Relaxed crystal structures

Cu2BeGeTe4 (I-42m), relaxed in r2SCAN+rVV10:
{"group": "I-42m", "cell": {"a": 5.84, "c": 11.873}, "sites": [["Be", "2a", 0, 0, 0], ["Ge", "2b", 0, 0, 0.5], ["Cu", "4d", 0, 0.5, 0.25], ["Te", "8i", 0.2368, 0.2368, 0.1273]]}
